Relaxed crystal structures

Ni8OSe15 (Cm), relaxed in r2SCAN:
{"group": "Cm", "cell": {"a": 12.113, "b": 7.411, "c": 9.738, "beta": 89.52}, "sites": [["Ni", "2a", 0.0218, 0, 0.007], ["Ni", "2a", 0.526, 0, 0.013], ["Ni", "2a", 0.0269, 0, 0.512], ["Ni", "2a", 0.5308, 0, 0.509], ["Ni", "4b", 0.2798, 0.2362, 0.2509], ["Ni", "4b", 0.2763, 0.2464, 0.7671], ["O", "2a", 0.2492, 0, 0.1067], ["Se", "2a", 0.7187, 0, 0.1067], ["Se", "2a", 0.2197, 0, 0.6117], ["Se", "2a", 0.7196, 0, 0.6071], ["Se", "2a", 0.3261, 0, 0.9439], ["Se", "2a", 0.8364, 0, 0.9107], ["Se", "2a", 0.3387, 0, 0.4116], ["Se", "2a", 0.8366, 0, 0.4092], ["Se", "4b", 0.0902, 0.2443, 0.3555], ["Se", "4b", 0.0861, 0.2509, 0.8605], ["Se", "4b", 0.4717, 0.252, 0.1614], ["Se", "4b", 0.4674, 0.2474, 0.6656]]}

Ni7CoNSe15 (Cm), relaxed in r2SCAN:
{"group": "Cm", "cell": {"a": 12.054, "b": 7.316, "c": 9.687, "beta": 89.64}, "sites": [["Co", "2a", 0.0031, 0, 0.0008], ["Ni", "2a", 0.4962, 0, 0.0042], ["Ni", "2a", -0.0016, 0, 0.5017], ["Ni", "2a", 0.5019, 0, 0.499], ["Ni", "4b", 0.2456, 0.2212, 0.2289], ["Ni", "4b", 0.249, 0.2472, 0.7572], ["N", "2a", 0.2104, 0, 0.0987], ["Se", "2a", 0.6882, 0, 0.0942], ["Se", "2a", 0.1909, 0, 0.6027], ["Se", "2a", 0.6909, 0, 0.5968], ["Se", "2a", 0.2946, 0, 0.9387], ["Se", "2a", 0.8108, 0, 0.9019], ["Se", "2a", 0.3108, 0, 0.4012], ["Se", "2a", 0.8081, 0, 0.3988], ["Se", "4b", 0.062, 0.2446, 0.3449], ["Se", "4b", 0.0588, 0.2485, 0.8533], ["Se", "4b", 0.4429, 0.2565, 0.1493], ["Se", "4b", 0.4385, 0.2482, 0.6557]]}

BeNi7Se15S (Cm), relaxed in r2SCAN:
{"group": "Cm", "cell": {"a": 11.999, "b": 7.453, "c": 9.869, "beta": 89.91}, "sites": [["Be", "2a", 0.0156, 0, 0.0081], ["Ni", "2a", 0.4989, 0, 0.0012], ["Ni", "2a", -0.0006, 0, 0.5003], ["Ni", "2a", 0.5001, 0, 0.5006], ["Ni", "4b", 0.2488, 0.2459, 0.2461], ["Ni", "4b", 0.2493, 0.2512, 0.7521], ["S", "2a", 0.1921, 0, 0.0947], ["Se", "2a", 0.6915, 0, 0.0963], ["Se", "2a", 0.1914, 0, 0.598], ["Se", "2a", 0.6912, 0, 0.5975], ["Se", "2a", 0.3039, 0, 0.9087], ["Se", "2a", 0.8114, 0, 0.9041], ["Se", "2a", 0.3091, 0, 0.4016], ["Se", "2a", 0.8079, 0, 0.4008], ["Se", "4b", 0.0589, 0.2488, 0.3474], ["Se", "4b", 0.059, 0.2499, 0.85], ["Se", "4b", 0.443, 0.2538, 0.1505], ["Se", "4b", 0.4406, 0.251, 0.6546]]}

Ni8OSe15 (P1), relaxed in r2SCAN:
{"group": "P1", "cell": {"a": 7.017, "b": 8.578, "c": 9.808, "alpha": 55.3, "beta": 89.51, "gamma": 68.56}, "sites": [["Ni", "1a", 0.029, 0, 0.001], ["Ni", "1a", 0.0169, -0.0189, 0.5121], ["Ni", "1a", 0.5082, 0.4671, 0.7691], ["Ni", "1a", 0.5176, 0.4708, 0.2626], ["Ni", "1a", 0.5278, -0.0343, 0.2738], ["Ni", "1a", 0.5176, -0.0304, 0.7713], ["Ni", "1a", 1.0209, 0.4724, 0.0087], ["Ni", "1a", 0.0166, 0.4803, 0.512], ["O", "1a", 0.1919, 0.1867, 0.9682], ["Se", "1a", 0.2063, 0.1722, 0.5124], ["Se", "1a", 0.709, 0.6592, 0.7682], ["Se", "1a", 0.7049, 0.6683, 0.2624], ["Se", "1a", 0.306, 0.2675, 0.7857], ["Se", "1a", 0.3278, 0.2766, 0.2564], ["Se", "1a", 0.831, 0.7856, 0.5115], ["Se", "1a", 0.8341, 0.7865, 1.0096], ["Se", "1a", 0.3303, 0.7787, 0.4607], ["Se", "1a", 0.3321, 0.7784, 0.9604], ["Se", "1a", 0.8322, 0.2835, 0.2037], ["Se", "1a", 0.8173, 0.2952, 0.7003], ["Se", "1a", 0.7085, 0.1633, 0.0699], ["Se", "1a", 0.7011, 0.1664, 0.5717], ["Se", "1a", 0.2037, 0.6707, 0.8168], ["Se", "1a", 0.2054, 0.6789, 0.3121]]}

Ni8OSe15 (P1), relaxed in HSEsol:
{"group": "P1", "cell": {"a": 7.001, "b": 8.5, "c": 9.691, "alpha": 55.76, "beta": 89.61, "gamma": 68.59}, "sites": [["Ni", "1a", 0.029, 0, 0.001], ["Ni", "1a", 0.0168, -0.0202, 0.5096], ["Ni", "1a", 0.5092, 0.4677, 0.7663], ["Ni", "1a", 0.5181, 0.4703, 0.261], ["Ni", "1a", 0.5251, -0.0345, 0.2692], ["Ni", "1a", 0.5199, -0.0312, 0.7705], ["Ni", "1a", 0.0307, 0.4547, 0.0042], ["Ni", "1a", 0.018, 0.4784, 0.5108], ["O", "1a", 0.1865, 0.1983, 0.9683], ["Se", "1a", 0.21, 0.1701, 0.5105], ["Se", "1a", 0.7103, 0.6603, 0.7634], ["Se", "1a", 0.7087, 0.6669, 0.2587], ["Se", "1a", 0.3032, 0.2698, 0.7864], ["Se", "1a", 0.329, 0.2741, 0.2574], ["Se", "1a", 0.8281, 0.7844, 0.5098], ["Se", "1a", 0.8385, 0.779, 0.0107], ["Se", "1a", 0.3302, 0.7773, 0.4582], ["Se", "1a", 0.3315, 0.7779, 0.9579], ["Se", "1a", 0.8314, 0.2813, 0.2013], ["Se", "1a", 0.819, 0.2928, 0.699], ["Se", "1a", 0.7083, 0.1629, 0.0686], ["Se", "1a", 0.7031, 0.1663, 0.5706], ["Se", "1a", 0.2051, 0.6706, 0.8154], ["Se", "1a", 0.2056, 0.6782, 0.3103]]}

Ni7CoOSe15 (P1), relaxed in r2SCAN:
{"group": "P1", "cell": {"a": 7.019, "b": 7.008, "c": 9.774, "alpha": 90.59, "beta": 91.12, "gamma": 115.71}, "sites": [["Ni", "1a", 0, 0, 0], ["Ni", "1a", 0.0013, 0.0206, 0.4992], ["Ni", "1a", 0.0044, 0.5021, 0.252], ["Co", "1a", 0.4795, 0.9788, 0.7562], ["Ni", "1a", 0.4948, 0.4895, 0.9951], ["Ni", "1a", 0.5062, 0.9939, 0.2551], ["Ni", "1a", 0.516, 0.4935, 0.502], ["Ni", "1a", 0.9824, 0.4737, 0.7293], ["O", "1a", 0.8478, 0.2316, 0.5642], ["Se", "1a", 0.1715, 0.7885, 0.9009], ["Se", "1a", 0.1798, 0.2989, 0.8425], ["Se", "1a", 0.1935, 0.8156, 0.4026], ["Se", "1a", 0.2041, 0.3161, 0.3479], ["Se", "1a", 0.3106, 0.6874, 0.5991], ["Se", "1a", 0.307, 0.6811, 0.0975], ["Se", "1a", 0.3185, 0.1834, 0.6527], ["Se", "1a", 0.3184, 0.1866, 0.1531], ["Se", "1a", 0.6805, 0.8052, 0.8462], ["Se", "1a", 0.6776, 0.2862, 0.889], ["Se", "1a", 0.6899, 0.8, 0.3493], ["Se", "1a", 0.7209, 0.2979, 0.4195], ["Se", "1a", 0.8135, 0.6916, 0.1502], ["Se", "1a", 0.8103, 0.1916, 0.0965], ["Se", "1a", 0.8154, 0.704, 0.6487]]}

Ni8SiSe15 (Cm), relaxed in r2SCAN:
{"group": "Cm", "cell": {"a": 12.013, "b": 7.444, "c": 9.825, "beta": 90.18}, "sites": [["Ni", "2a", 0.007, 0, 0.005], ["Ni", "2a", 0.4988, 0, 0.0024], ["Ni", "2a", 0.0046, 0, 0.5022], ["Ni", "2a", 0.4986, 0, 0.5023], ["Ni", "4b", 0.2487, 0.2458, 0.2498], ["Ni", "4b", 0.2524, 0.2488, 0.7529], ["Si", "2a", 0.1895, 0, 0.106], ["Se", "2a", 0.691, 0, 0.0995], ["Se", "2a", 0.1943, 0, 0.5992], ["Se", "2a", 0.6903, 0, 0.6], ["Se", "2a", 0.306, 0, 0.9145], ["Se", "2a", 0.8135, 0, 0.9056], ["Se", "2a", 0.3088, 0, 0.3979], ["Se", "2a", 0.8114, 0, 0.4052], ["Se", "4b", 0.0606, 0.2521, 0.349], ["Se", "4b", 0.0618, 0.2511, 0.8527], ["Se", "4b", 0.4406, 0.2526, 0.1532], ["Se", "4b", 0.4427, 0.254, 0.655]]}

Ni8OSe15 (P1), relaxed in r2SCAN:
{"group": "P1", "cell": {"a": 6.194, "b": 6.189, "c": 11.855, "alpha": 89.61, "beta": 89.58, "gamma": 74.3}, "sites": [["Ni", "1a", 0.011, 0.991, 0.0145], ["Ni", "1a", 0.5139, 0.4937, -0.0009], ["Ni", "1a", 0.0214, -0.0017, 0.4916], ["Ni", "1a", 0.5151, 0.4932, 0.4965], ["Ni", "1a", 0.5184, 0.0051, 0.2494], ["Ni", "1a", 1.0024, 0.5242, 0.2493], ["Ni", "1a", 0.505, 0.0041, 0.7491], ["Ni", "1a", 0.0043, 0.5046, 0.749], ["O", "1a", 0.0669, 0.0528, 0.1887], ["Se", "1a", 0.6013, 0.6018, 0.1895], ["Se", "1a", 0.1027, 0.1017, 0.6887], ["Se", "1a", 0.6037, 0.6024, 0.6894], ["Se", "1a", 0.9243, 0.9251, 0.2901], ["Se", "1a", 0.4002, 0.4009, 0.3056], ["Se", "1a", 0.9077, 0.9065, 0.8106], ["Se", "1a", 0.406, 0.4053, 0.8075], ["Se", "1a", 0.6052, 0.0949, 0.0597], ["Se", "1a", 0.1129, 0.5852, 0.0603], ["Se", "1a", 0.6193, 0.0905, 0.5545], ["Se", "1a", 0.1116, 0.597, 0.5545], ["Se", "1a", 0.4214, 0.8975, 0.4359], ["Se", "1a", 0.9165, 0.4013, 0.4349], ["Se", "1a", 0.4104, 0.8979, 0.9439], ["Se", "1a", 0.917, 0.3895, 0.9444]]}

Ni8OSe15 (Cm), relaxed in r2SCAN:
{"group": "Cm", "cell": {"a": 9.768, "b": 14.825, "c": 6.02, "beta": 89.49}, "sites": [["Ni", "2a", 0, 0, 0.977], ["Ni", "2a", 0.5037, 0, -0.002], ["Ni", "4b", 0.0022, 0.2519, -0.0025], ["Ni", "4b", 0.2414, 0.1158, 0.4993], ["Ni", "4b", 0.7594, 0.126, 0.493], ["O", "2a", 0.0992, 0, 0.4386], ["Se", "2a", 0.6051, 0, 0.3801], ["Se", "2a", 0.9347, 0, 0.5869], ["Se", "2a", 0.4044, 0, 0.6168], ["Se", "4b", 0.0991, 0.248, 0.3796], ["Se", "4b", 0.9019, 0.254, 0.6147], ["Se", "4b", 0.3469, 0.1222, 0.1202], ["Se", "4b", 0.8537, 0.1245, 0.1115], ["Se", "4b", 0.1521, 0.1238, 0.8842], ["Se", "4b", 0.6579, 0.1238, 0.8752]]}

Ni8OSe15 (P1), relaxed in r2SCAN:
{"group": "P1", "cell": {"a": 9.768, "b": 8.882, "c": 6.02, "alpha": 89.74, "beta": 89.49, "gamma": 56.57}, "sites": [["Ni", "1a", 0.994, 0.0145, 0.018], ["Ni", "1a", 0.4972, 0.0156, 0.039], ["Ni", "1a", 0.7444, 0.519, 0.0387], ["Ni", "1a", 0.2474, 0.5115, 0.0384], ["Ni", "1a", 0.125, 0.2372, 0.5416], ["Ni", "1a", 0.6337, 0.2551, 0.5341], ["Ni", "1a", 0.8844, 0.7511, 0.5337], ["Ni", "1a", 0.3551, 0.7737, 0.5389], ["O", "1a", 0.0967, 0.0072, 0.4794], ["Se", "1a", 0.6038, 0.0052, 0.4211], ["Se", "1a", 0.85, 0.5011, 0.4212], ["Se", "1a", 0.3458, 0.5091, 0.4199], ["Se", "1a", 0.9338, 0.0041, 0.6279], ["Se", "1a", 0.4035, 0.0042, 0.6577], ["Se", "1a", 0.6464, 0.5129, 0.6554], ["Se", "1a", 0.155, 0.4971, 0.6559], ["Se", "1a", 0.2185, 0.2598, 0.1612], ["Se", "1a", 0.7224, 0.2639, 0.152], ["Se", "1a", 0.9727, 0.7658, 0.153], ["Se", "1a", 0.4626, 0.7711, 0.1611], ["Se", "1a", 0.0228, 0.2616, 0.9247], ["Se", "1a", 0.5271, 0.2627, 0.9162], ["Se", "1a", 0.7761, 0.7676, 0.9162], ["Se", "1a", 0.2699, 0.7665, 0.9256]]}

Ni8OSe15 (Cm), relaxed in r2SCAN:
{"group": "Cm", "cell": {"a": 9.771, "b": 14.666, "c": 6.024, "beta": 91.46}, "sites": [["Ni", "2a", 0.0185, 0, 0.034], ["Ni", "2a", 0.507, 0, -0.0085], ["Ni", "4b", 0.0067, 0.25, -0.009], ["Ni", "4b", 0.2379, 0.1078, 0.4645], ["Ni", "4b", 0.7605, 0.1246, 0.5025], ["O", "2a", 0.1256, 0, 0.3466], ["Se", "2a", 0.6056, 0, 0.3752], ["Se", "2a", 0.9163, 0, 0.621], ["Se", "2a", 0.4083, 0, 0.6063], ["Se", "4b", 0.1005, 0.2472, 0.3752], ["Se", "4b", 0.9067, 0.2542, 0.61], ["Se", "4b", 0.3524, 0.1244, 0.1048], ["Se", "4b", 0.8577, 0.125, 0.1267], ["Se", "4b", 0.1545, 0.1208, 0.8659], ["Se", "4b", 0.6618, 0.1248, 0.8778]]}
